Relaxed structures from a DFT study of these cases:
- an O vacancy with added 2 H near the interface of monoclinic HfO2(001) on amorphous SiO2
- an O vacancy near the interface of monoclinic HfO2(001) on amorphous SiO2

They can include metastable forms and reference structures, such as a clean host or a free molecule. Learned potentials proposed many of the starting structures, and made any amorphous part.

A periodic cell (H2Hf50O177Si39, charge +1, net moment 1 μB), relaxed in r2SCAN:
268
Lattice="11.4649 0 0 0.1224 11.5557 0 0 0 26.6217" pbc="T T T"
O 0.526 4.079 0.041
O 10.482 1.835 0.093
O 2.871 8.639 0.088
O 7.928 8.845 0.112
O 3.438 11.317 0.087
O 1.158 6.733 0.19
O 6.128 4.16 0.295
O 2.77 2.291 0.508
O 9.646 5.293 0.54
O 0.58 9.313 0.502
O 7.442 0.254 0.618
Hf 5.669 11.403 0.675
O 5.444 7.009 0.762
Hf 3.532 6.778 0.945
Hf 9.986 9.021 0.965
Hf 0.771 2.235 1.207
Hf 7.741 4.497 1.224
Hf 9.113 0.793 1.39
Hf 4.711 3.189 1.38
Hf 2.398 10.099 1.542
Hf 0.127 5.585 1.57
O 3.595 4.893 1.748
Hf 6.813 7.994 1.671
O 1.181 0.315 1.772
O 8.294 2.694 1.8
O 5.842 9.732 1.89
O 10.625 7.358 1.996
O 5.465 1.449 2.37
O 10.121 10.697 2.396
O 0.905 3.775 2.534
O 7.741 6.168 2.455
O 3.284 8.361 2.569
O 10.804 1.752 2.732
O 8.605 8.677 2.718
O 6.286 4.028 2.816
O 1.675 6.283 2.805
O 3.844 10.972 2.783
O 3.535 2.853 3.239
O 10.327 5.121 3.234
O 8.132 0.564 3.282
O 1.235 9.738 3.267
O 5.886 7.588 3.499
Hf 0.201 0.002 3.64
Hf 7.125 2.294 3.675
Hf 2.612 4.622 3.683
Hf 9.489 6.975 3.695
Hf 4.828 9.355 3.745
Hf 3.967 1.054 4.031
Hf 10.849 3.354 4.136
Hf 1.768 7.938 4.118
Hf 8.657 10.308 4.087
Hf 6.312 5.692 4.159
O 1.927 0.787 4.412
O 8.841 3.038 4.502
O 4.314 5.397 4.469
O 6.646 10.041 4.459
O 11.221 7.566 4.556
O 5.856 1.318 5.046
O 10.54 10.548 5.046
O 1.296 3.634 5.095
O 8.215 5.929 5.113
O 3.644 8.246 5.167
O 11.135 1.466 5.334
O 6.582 3.785 5.384
O 2.052 6.077 5.394
O 8.939 8.392 5.361
O 4.365 10.723 5.358
O 3.584 2.043 5.927
O 1.361 8.976 5.922
O 8.274 11.303 5.935
O 10.483 4.381 5.952
O 5.953 6.59 6.05
Hf 1.579 1.725 6.271
Hf 8.469 4.048 6.328
Hf 10.845 8.641 6.319
Hf 6.272 10.963 6.296
Hf 3.922 6.364 6.359
Hf 9.899 0.422 6.705
Hf 5.305 2.764 6.72
Hf 0.754 5.071 6.744
Hf 7.702 7.35 6.763
Hf 3.104 9.646 6.753
O 2.133 11.441 7.045
O 8.966 2.238 7.139
O 4.335 4.541 7.146
O 6.714 9.12 7.099
O 11.311 6.862 7.209
O 10.881 10.286 7.648
O 6.193 1.055 7.675
O 1.637 3.362 7.704
O 8.616 5.659 7.765
O 4.012 7.942 7.789
O 4.785 10.514 7.949
O 0.096 1.296 7.955
O 7.011 3.624 7.986
O 2.407 5.941 8.007
O 9.355 8.204 8.017
O 8.826 0.09 8.534
O 2.02 9.295 8.525
O 4.291 2.469 8.587
O 11.157 4.711 8.622
O 6.661 7.013 8.658
Hf 7.886 1.868 8.897
Hf 3.173 4.204 8.916
Hf 5.677 8.8 8.944
Hf 1.095 11.106 8.876
Hf 10.274 6.534 9.027
Hf 4.705 0.598 9.296
Hf 9.393 9.839 9.341
Hf 0.113 2.886 9.383
Hf 7.202 5.237 9.39
Hf 2.528 7.53 9.474
O 2.71 0.26 9.676
O 7.407 9.522 9.723
O 9.598 2.46 9.882
O 5.119 4.787 9.852
O 0.544 7.119 9.911
H 5.336 3.872 10.089
O 11.272 10.106 10.21
O 6.606 0.803 10.282
O 1.984 3.151 10.303
O 8.972 5.444 10.449
O 4.489 7.677 10.421
O 7.283 3.293 10.545
O 5.144 10.205 10.528
O 0.449 0.98 10.55
O 2.823 5.575 10.584
O 9.696 7.916 10.7
O 4.334 1.621 11.081
O 2.137 8.829 11.119
O 8.983 10.909 11.159
O 11.227 3.865 11.275
Hf 2.314 1.212 11.534
Hf 9.194 3.604 11.625
Hf 7.079 10.401 11.613
Hf 4.867 6.007 11.724
Hf 0.139 8.248 11.706
Hf 10.768 11.512 11.84
Hf 6.156 2.112 11.853
Hf 3.861 9.474 11.934
Hf 1.573 4.595 12.018
Hf 8.457 6.964 12.188
O 7.502 8.643 12.335
O 3.054 11.159 12.37
O 5.054 3.85 12.453
O 1.46 6.858 12.573
O 11.036 9.814 12.722
O 9.67 1.649 12.8
O 2.568 2.896 12.834
O 7.265 0.606 12.918
O 3.989 7.733 13.042
O 0.719 0.648 13.146
O 7.632 3.023 13.077
O 9.306 4.96 13.103
O 5.49 10.503 13.104
O 10.434 7.074 13.185
O 3.291 5.367 13.294
Si 4.026 3.14 13.526
O 4.818 1.605 13.608
O 0.459 4.774 13.645
Si 2.718 6.86 13.602
Si 8.293 1.661 13.677
Si 10.579 5.578 13.934
Si 5.058 0.052 14.256
O 1.625 9.815 14.273
H 7.119 6.447 14.434
O 7.996 6.878 14.469
Si 0.864 11.286 14.469
O 10.808 11.035 15.043
O 3.93 3.516 15.05
O 2.286 7.38 15.08
O 3.945 11.044 15.086
O 8.25 1.647 15.299
O 6.159 0.252 15.411
O 10.362 5.403 15.536
Si 1.633 8.791 15.548
O 9.006 9.08 15.46
O 1.54 0.405 15.728
Si 8.27 7.71 15.888
O 11.547 8.66 15.976
Si 10.37 9.786 15.986
Si 6.921 1.39 16.255
Si 2.928 11.124 16.324
O 6.051 2.762 16.419
Si 4.647 3.592 16.482
O 6.801 7.867 16.48
O 2.478 9.592 16.691
O 4.822 5.175 16.763
O 9.108 6.948 17.045
Si 10.307 5.849 17.091
O 3.581 2.978 17.515
O 0.237 6.526 17.534
O 10.138 10.314 17.473
O 3.443 0.329 17.584
O 7.218 0.801 17.728
O 4.591 7.716 17.677
Si 6.083 8.347 17.845
Si 4.248 6.142 17.939
O 6.337 9.929 17.878
O 10.032 4.705 18.239
O 2.676 5.96 18.151
Si 3.109 1.708 18.382
O 1.53 1.74 18.686
Si 7.043 11.106 18.746
Si 1.252 6.352 18.779
Si 10.066 10.591 19.055
O 6.668 7.735 19.235
O 5.048 5.656 19.252
O 10.778 0.372 19.379
O 8.479 10.71 19.406
O 1.362 7.72 19.61
O 3.996 1.751 19.713
Si 10.731 4.386 19.709
O 0.679 5.179 19.731
Si 0.402 1.474 19.826
O 10.774 9.381 19.87
O 5.946 11.386 19.889
O 11.019 2.83 19.978
Si 6.178 6.446 20.087
O 7.433 5.487 20.349
O 1.837 10.133 20.444
Si 0.748 8.921 20.475
Si 4.826 0.797 20.711
O 9.829 4.867 20.965
O 1.183 1.005 21.186
O 5.857 1.71 21.538
O 5.475 6.826 21.503
O 3.679 0.004 21.571
Si 8.358 5.018 21.59
Si 2.197 11.245 21.584
O 5.237 4.195 21.978
O 0.549 8.484 22.027
O 7.766 3.596 22.162
Si 6.263 3.006 22.387
Si 5.035 5.692 22.574
O 8.312 6.18 22.743
O 1.7 10.614 23.016
O 3.538 5.821 23.101
Si 0.737 9.329 23.395
O 6.066 2.494 23.921
O 5.994 5.807 23.873
O 10.761 9.796 23.941
Si 7.381 6.587 24.025
O 10.12 0.69 24.317
O 1.685 4.694 24.348
O 7.096 8.152 24.271
O 11.23 2.976 24.402
O 8.265 10.404 24.491
O 3.53 1.42 24.583
Si 3.201 5.172 24.556
O 1.331 8.402 24.581
O 10.677 5.487 24.754
Si 9.796 10.755 24.791
Si 4.801 2.43 24.902
O 4.112 3.88 24.936
Si 0.314 4.354 25.053
Si 11.082 1.603 25.192
Si 7.26 9.409 25.294
O 8.114 6.013 25.362
O 1.117 1.062 25.663
O 3.44 6.219 25.707
O 5.926 10.195 25.716
Si 9.672 6.206 25.788
Si 2.751 1.086 25.969
O 10.123 7.719 26.001
Si 1.371 8.217 26.18
O 5.205 1.824 26.374
O 9.963 10.763 26.412

A periodic cell (H2Hf50O177Si39, charge +1, net moment 1 μB), relaxed in r2SCAN:
268
Lattice="11.4649 0 0 0.1224 11.5557 0 0 0 26.6217" pbc="T T T"
O 0.518 4.087 0.03
O 10.467 1.85 0.085
O 2.862 8.645 0.087
O 7.915 8.851 0.111
O 3.425 11.323 0.083
O 1.148 6.739 0.178
O 6.113 4.161 0.297
O 2.758 2.296 0.501
O 9.636 5.299 0.536
O 0.571 9.32 0.497
O 7.43 0.268 0.608
Hf 5.66 11.41 0.661
O 5.433 7.01 0.773
Hf 3.517 6.78 0.937
Hf 9.976 9.03 0.953
Hf 0.758 2.243 1.196
Hf 7.728 4.508 1.219
Hf 9.102 0.805 1.379
Hf 4.693 3.19 1.368
Hf 2.389 10.109 1.535
Hf 0.117 5.589 1.552
O 3.579 4.894 1.74
Hf 6.802 8.001 1.67
O 1.169 0.325 1.767
O 8.284 2.708 1.8
O 5.833 9.742 1.89
O 10.617 7.365 1.984
O 5.453 1.46 2.366
O 10.109 10.71 2.389
O 0.891 3.784 2.523
O 7.731 6.176 2.456
O 3.276 8.373 2.564
O 10.791 1.762 2.726
O 8.6 8.685 2.709
O 6.276 4.042 2.822
O 1.669 6.294 2.781
O 3.832 10.98 2.784
O 3.518 2.857 3.229
O 10.316 5.127 3.226
O 8.116 0.575 3.269
O 1.222 9.749 3.259
O 5.881 7.594 3.511
Hf 0.192 0.015 3.633
Hf 7.113 2.304 3.671
Hf 2.588 4.623 3.664
Hf 9.485 6.979 3.672
Hf 4.82 9.364 3.741
Hf 3.959 1.065 4.027
Hf 10.826 3.359 4.134
Hf 1.751 7.947 4.092
Hf 8.651 10.326 4.071
Hf 6.298 5.696 4.168
O 1.919 0.793 4.407
O 8.82 3.045 4.512
O 4.295 5.403 4.462
O 11.209 7.58 4.54
O 6.643 10.037 4.461
O 5.849 1.329 5.044
O 10.532 10.552 5.037
O 1.269 3.639 5.084
O 8.206 5.948 5.113
O 3.625 8.249 5.154
O 11.123 1.469 5.328
O 8.937 8.405 5.346
O 6.572 3.806 5.399
O 2.011 6.078 5.359
O 4.366 10.726 5.359
O 3.573 2.067 5.914
O 1.355 8.972 5.913
O 8.266 11.312 5.916
O 10.452 4.39 5.952
O 5.938 6.6 6.087
Hf 1.567 1.732 6.265
Hf 3.856 6.375 6.316
Hf 10.851 8.641 6.315
Hf 6.274 10.965 6.294
Hf 8.451 4.045 6.352
Hf 9.895 0.409 6.704
Hf 5.296 2.77 6.725
Hf 0.722 5.076 6.743
Hf 7.748 7.381 6.708
Hf 3.09 9.653 6.745
O 2.127 11.445 7.032
O 8.969 2.231 7.142
O 6.708 9.115 7.126
O 4.357 4.585 7.154
O 11.268 6.862 7.204
O 10.876 10.27 7.642
O 6.178 1.054 7.67
O 1.622 3.371 7.685
O 8.538 5.691 7.792
O 4.021 7.934 7.779
O 0.091 1.288 7.948
O 7.013 3.593 8.007
O 2.38 5.959 7.957
H 5.802 6.525 8.015
O 9.306 8.191 8.012
O 4.769 10.528 7.953
O 8.793 0.048 8.508
O 2.026 9.303 8.511
O 4.262 2.481 8.559
O 11.145 4.707 8.619
O 6.46 6.901 8.628
Hf 7.909 1.834 8.909
Hf 3.158 4.229 8.892
Hf 1.093 11.11 8.879
Hf 5.617 8.892 8.969
Hf 10.25 6.529 9.061
Hf 4.691 0.639 9.302
Hf 0.114 2.88 9.386
Hf 9.384 9.805 9.364
Hf 7.264 5.106 9.513
Hf 2.514 7.534 9.482
O 2.708 0.274 9.669
O 7.385 9.432 9.754
O 9.612 2.421 9.894
O 5.114 4.738 9.866
O 0.538 7.12 9.888
H 5.216 3.818 10.151
O 11.261 10.117 10.191
O 6.599 0.815 10.282
O 2 3.156 10.279
O 9.035 5.341 10.434
O 4.488 7.706 10.415
O 0.455 0.978 10.544
O 2.815 5.599 10.52
O 5.126 10.244 10.525
O 7.314 3.278 10.572
O 9.697 7.904 10.698
O 4.339 1.661 11.072
O 2.129 8.842 11.102
O 8.968 10.938 11.12
O 11.267 3.829 11.286
Hf 2.307 1.229 11.537
Hf 7.072 10.428 11.623
Hf 9.247 3.588 11.676
Hf 4.891 6.012 11.72
Hf 0.113 8.218 11.704
Hf 10.761 11.507 11.834
Hf 6.166 2.111 11.885
Hf 3.845 9.478 11.942
Hf 1.598 4.608 12.006
O 7.574 8.763 12.43
O 3.057 11.177 12.358
O 5.096 3.855 12.489
O 1.504 6.833 12.509
Hf 8.389 7.024 12.478
O 11.006 9.802 12.695
O 9.678 1.629 12.823
O 2.59 2.909 12.819
O 7.274 0.604 12.925
O 0.722 0.642 13.128
O 7.645 3.013 13.097
O 3.986 7.764 13.062
O 5.48 10.523 13.087
O 9.394 4.888 13.16
O 10.519 7.031 13.157
O 3.343 5.381 13.259
Si 4.038 3.147 13.536
O 4.816 1.602 13.611
Si 2.726 6.862 13.582
Si 8.302 1.651 13.703
O 0.536 4.772 13.653
Si 10.646 5.564 13.967
O 1.607 9.805 14.245
Si 5.047 0.046 14.263
O 8.147 6.926 14.431
Si 0.853 11.28 14.457
O 2.233 7.358 15.047
O 10.791 11.042 15.008
O 3.913 3.514 15.058
O 3.933 11.017 15.074
O 8.246 1.629 15.32
O 6.148 0.242 15.412
Si 1.59 8.774 15.521
O 10.483 5.413 15.57
O 8.94 9.168 15.588
O 1.534 0.388 15.714
Si 8.269 7.692 15.832
O 11.501 8.663 15.932
Si 10.35 9.821 16.001
Si 6.91 1.373 16.268
Si 2.912 11.091 16.313
O 6.032 2.737 16.426
Si 4.631 3.573 16.494
O 6.799 7.828 16.455
O 2.446 9.562 16.665
O 4.804 5.148 16.784
O 9.114 6.952 17.023
Si 10.329 5.893 17.11
O 3.559 2.937 17.51
O 10.283 10.419 17.483
O 3.433 0.285 17.573
O 0.234 6.604 17.593
O 7.209 0.781 17.737
O 4.594 7.701 17.676
Si 6.1 8.317 17.811
Si 4.246 6.133 17.947
O 6.331 9.906 17.867
O 2.672 5.954 18.16
O 10.069 4.735 18.255
Si 3.106 1.663 18.378
O 1.531 1.682 18.705
Si 7.052 11.066 18.738
Si 1.27 6.39 18.809
Si 10.101 10.607 19.066
O 6.678 7.719 19.217
O 5.044 5.649 19.265
O 8.5 10.665 19.366
O 10.754 0.395 19.502
O 1.441 7.753 19.64
O 4.017 1.704 19.693
Si 10.756 4.417 19.725
O 0.689 5.235 19.778
Si 0.416 1.486 19.871
O 10.809 9.379 19.858
O 5.977 11.347 19.909
O 11.072 2.866 19.994
Si 6.185 6.443 20.078
O 7.435 5.479 20.354
Si 0.782 8.948 20.479
O 1.85 10.177 20.462
Si 4.855 0.774 20.706
O 9.835 4.869 20.983
O 1.219 1.045 21.232
O 5.882 1.713 21.514
O 5.489 6.827 21.502
O 3.709 0.011 21.599
Si 8.362 5.02 21.594
Si 2.223 11.274 21.611
O 5.232 4.19 21.973
O 0.565 8.511 22.031
O 7.768 3.602 22.177
Si 6.265 3.005 22.376
Si 5.036 5.691 22.561
O 8.31 6.183 22.75
O 1.719 10.635 23.04
O 3.539 5.823 23.091
Si 0.748 9.352 23.396
O 6.049 2.485 23.908
O 5.986 5.8 23.871
O 10.771 9.816 23.947
Si 7.368 6.585 24.022
O 10.098 0.704 24.314
O 1.678 4.713 24.341
O 7.081 8.149 24.273
O 11.226 2.985 24.391
Si 3.198 5.179 24.544
O 8.261 10.399 24.486
O 3.512 1.423 24.574
O 1.329 8.411 24.579
O 10.664 5.493 24.749
Si 9.788 10.765 24.784
Si 4.786 2.43 24.888
O 4.099 3.881 24.934
Si 0.307 4.365 25.039
Si 11.068 1.615 25.183
Si 7.251 9.409 25.287
O 8.098 6.016 25.367
O 1.1 1.071 25.663
O 3.439 6.222 25.7
O 5.92 10.199 25.711
Si 9.657 6.212 25.781
Si 2.736 1.091 25.96
O 10.108 7.726 25.995
Si 1.364 8.225 26.174
O 5.19 1.825 26.364
O 9.95 10.775 26.408

A periodic cell (H2Hf50O177Si39, charge +1, net moment 1 μB), relaxed in r2SCAN:
268
Lattice="11.4649 0 0 0.1224 11.5557 0 0 0 26.6217" pbc="T T T"
O 0.524 4.095 0.037
O 10.475 1.856 0.09
O 2.871 8.658 0.078
O 7.924 8.855 0.103
O 3.432 11.335 0.08
O 1.166 6.745 0.195
O 6.125 4.172 0.299
O 2.765 2.309 0.503
O 9.638 5.309 0.533
O 0.578 9.325 0.501
O 7.438 0.273 0.614
Hf 5.667 11.418 0.658
O 5.454 7.017 0.752
Hf 3.539 6.793 0.924
Hf 9.982 9.038 0.955
Hf 0.764 2.252 1.205
Hf 7.737 4.515 1.226
Hf 9.11 0.812 1.385
Hf 4.7 3.203 1.371
Hf 2.394 10.117 1.531
Hf 0.121 5.596 1.561
O 3.588 4.914 1.742
Hf 6.811 8.01 1.666
O 1.175 0.334 1.768
O 8.292 2.715 1.804
O 5.833 9.744 1.877
O 10.624 7.374 1.99
O 5.458 1.471 2.365
O 10.115 10.717 2.39
O 0.895 3.793 2.534
O 7.738 6.184 2.462
O 3.276 8.376 2.552
O 10.798 1.773 2.735
O 8.604 8.693 2.708
O 6.28 4.05 2.824
O 1.661 6.294 2.805
O 3.838 10.99 2.776
O 3.519 2.87 3.221
O 10.316 5.135 3.23
O 8.128 0.588 3.275
O 1.23 9.759 3.26
O 5.879 7.6 3.497
Hf 0.203 0.028 3.64
Hf 7.126 2.318 3.675
Hf 2.593 4.633 3.673
Hf 9.487 6.988 3.678
Hf 4.823 9.372 3.729
Hf 3.962 1.078 4.021
Hf 10.833 3.373 4.149
Hf 1.752 7.956 4.092
Hf 8.661 10.333 4.071
Hf 6.302 5.706 4.168
O 1.926 0.81 4.409
O 6.647 10.059 4.441
O 8.83 3.064 4.518
O 4.299 5.407 4.468
O 11.211 7.583 4.551
O 5.855 1.34 5.039
O 10.539 10.566 5.038
O 1.281 3.654 5.1
O 8.211 5.957 5.124
O 3.622 8.263 5.137
O 11.134 1.485 5.335
O 8.936 8.414 5.348
O 4.365 10.74 5.344
O 6.583 3.817 5.401
O 2.019 6.09 5.39
O 3.583 2.086 5.905
O 1.352 8.988 5.908
O 8.275 11.32 5.918
O 10.467 4.403 5.971
O 5.938 6.62 6.066
Hf 1.58 1.766 6.279
Hf 3.866 6.382 6.322
Hf 10.849 8.64 6.32
Hf 6.279 10.99 6.272
Hf 8.458 4.065 6.366
Hf 9.905 0.423 6.701
Hf 5.308 2.78 6.724
Hf 7.731 7.382 6.714
Hf 3.086 9.677 6.716
Hf 0.746 5.077 6.784
O 2.132 11.47 7.035
O 8.967 2.241 7.133
O 6.698 9.138 7.093
O 4.388 4.598 7.167
O 11.283 6.875 7.234
O 10.878 10.277 7.64
O 6.193 1.062 7.663
O 1.641 3.385 7.722
O 4.011 7.969 7.743
O 8.518 5.69 7.825
O 4.758 10.564 7.932
O 0.095 1.309 7.95
O 7.005 3.597 8.012
O 2.419 5.953 8.006
O 9.3 8.198 8.009
H 5.738 6.563 8.117
O 8.82 0.07 8.522
O 4.261 2.468 8.546
O 2.009 9.328 8.492
O 11.118 4.72 8.636
O 6.472 6.961 8.612
Hf 7.922 1.854 8.9
Hf 5.61 8.941 8.925
Hf 1.084 11.14 8.87
Hf 3.315 4.257 8.981
Hf 10.205 6.53 9.067
Hf 4.699 0.652 9.293
Hf 0.16 2.915 9.388
Hf 2.455 7.578 9.431
Hf 9.383 9.813 9.35
Hf 7.145 5.094 9.56
O 2.713 0.264 9.685
O 7.376 9.473 9.702
O 9.636 2.448 9.876
O 5.112 4.891 9.902
O 0.515 7.118 9.896
O 11.255 10.144 10.188
O 6.614 0.794 10.253
O 2.04 3.193 10.32
O 4.415 7.837 10.354
O 0.456 0.999 10.542
O 8.945 5.406 10.525
O 5.132 10.286 10.517
O 7.338 3.251 10.585
O 2.823 5.655 10.588
O 9.683 7.921 10.69
O 4.343 1.663 11.093
O 2.079 8.863 11.1
O 8.958 10.873 11.153
O 11.272 3.86 11.286
Hf 2.3 1.23 11.527
Hf 4.759 6.129 11.532
Hf 7.061 10.353 11.614
Hf 9.258 3.568 11.664
Hf 0.1 8.21 11.711
Hf 6.186 2.054 11.83
Hf 10.757 11.491 11.825
Hf 3.808 9.515 11.896
Hf 1.621 4.613 12.046
O 7.386 8.571 12.277
Hf 8.388 6.909 12.39
O 3.07 11.208 12.399
O 1.481 6.864 12.562
O 5.126 3.747 12.673
O 10.999 9.795 12.708
O 9.658 1.608 12.805
O 7.259 0.562 12.91
O 2.601 2.875 12.853
H 5.723 4.549 13.003
O 3.986 7.787 12.985
O 0.711 0.632 13.113
O 7.614 2.976 13.088
O 10.487 6.971 13.101
O 5.487 10.437 13.095
O 9.386 4.819 13.194
O 3.348 5.411 13.228
Si 4.004 2.952 13.649
Si 2.749 6.884 13.577
O 4.783 1.476 13.666
Si 8.281 1.619 13.687
O 0.538 4.752 13.672
Si 10.636 5.533 13.965
O 1.625 9.797 14.242
Si 5.186 11.479 14.297
O 8.142 6.918 14.368
Si 0.881 11.276 14.445
O 10.837 11.037 15.042
O 3.854 3.45 15.12
O 2.311 7.38 15.059
O 3.986 10.858 15.135
O 8.238 1.597 15.306
O 6.179 0.166 15.422
Si 1.593 8.764 15.517
O 8.949 9.159 15.521
O 10.49 5.413 15.57
O 1.616 0.41 15.654
Si 8.263 7.684 15.766
O 11.493 8.608 15.869
Si 10.36 9.784 15.975
Si 6.913 1.324 16.265
Si 2.923 11.062 16.323
O 6.015 2.684 16.408
O 6.796 7.846 16.399
Si 4.631 3.54 16.532
O 2.368 9.572 16.705
O 4.814 5.12 16.773
O 9.095 6.954 16.98
Si 10.313 5.901 17.103
O 10.277 10.331 17.476
O 3.45 0.281 17.567
O 3.58 2.937 17.581
O 0.208 6.62 17.608
O 4.601 7.682 17.64
O 7.212 0.757 17.744
Si 6.109 8.296 17.775
Si 4.239 6.12 17.924
O 6.329 9.885 17.872
O 2.661 5.953 18.119
O 10.054 4.733 18.241
Si 3.108 1.638 18.401
O 1.529 1.653 18.695
Si 7.056 11.039 18.745
Si 1.265 6.371 18.799
Si 10.105 10.559 19.056
O 6.692 7.674 19.17
O 5.024 5.635 19.25
O 8.506 10.632 19.363
O 10.759 0.354 19.468
O 4.004 1.661 19.722
Si 10.75 4.391 19.702
O 0.696 5.189 19.745
O 1.449 7.713 19.663
Si 0.407 1.455 19.855
O 10.816 9.344 19.863
O 5.986 11.325 19.922
O 11.053 2.834 19.962
Si 6.184 6.417 20.051
O 7.429 5.446 20.332
Si 0.788 8.916 20.488
O 1.857 10.145 20.467
Si 4.859 0.742 20.728
O 9.837 4.851 20.962
O 1.212 1.016 21.216
O 5.881 1.694 21.528
O 5.497 6.814 21.476
Si 8.363 5.005 21.575
Si 2.221 11.25 21.611
O 3.833 11.534 21.617
O 5.241 4.181 21.97
O 0.564 8.492 22.041
O 7.774 3.588 22.167
Si 6.271 2.995 22.376
Si 5.045 5.687 22.547
O 8.312 6.18 22.719
O 1.711 10.623 23.042
O 3.548 5.819 23.079
Si 0.742 9.341 23.402
O 6.061 2.487 23.912
O 5.996 5.813 23.854
O 10.767 9.812 23.948
Si 7.383 6.593 24
O 10.112 0.708 24.315
O 1.693 4.705 24.345
O 7.1 8.159 24.256
O 11.229 2.994 24.399
Si 3.211 5.185 24.538
O 8.265 10.414 24.486
O 3.519 1.438 24.576
O 1.325 8.402 24.585
O 10.686 5.507 24.752
Si 9.794 10.771 24.786
Si 4.797 2.44 24.892
O 4.12 3.895 24.935
Si 0.319 4.37 25.046
Si 11.075 1.622 25.188
O 8.117 6.024 25.34
Si 7.259 9.415 25.28
O 1.109 1.08 25.664
O 3.447 6.239 25.686
O 5.928 10.205 25.706
Si 9.668 6.22 25.777
Si 2.744 1.104 25.962
O 10.122 7.732 26
Si 1.371 8.228 26.18
O 5.199 1.835 26.366
O 9.958 10.781 26.409
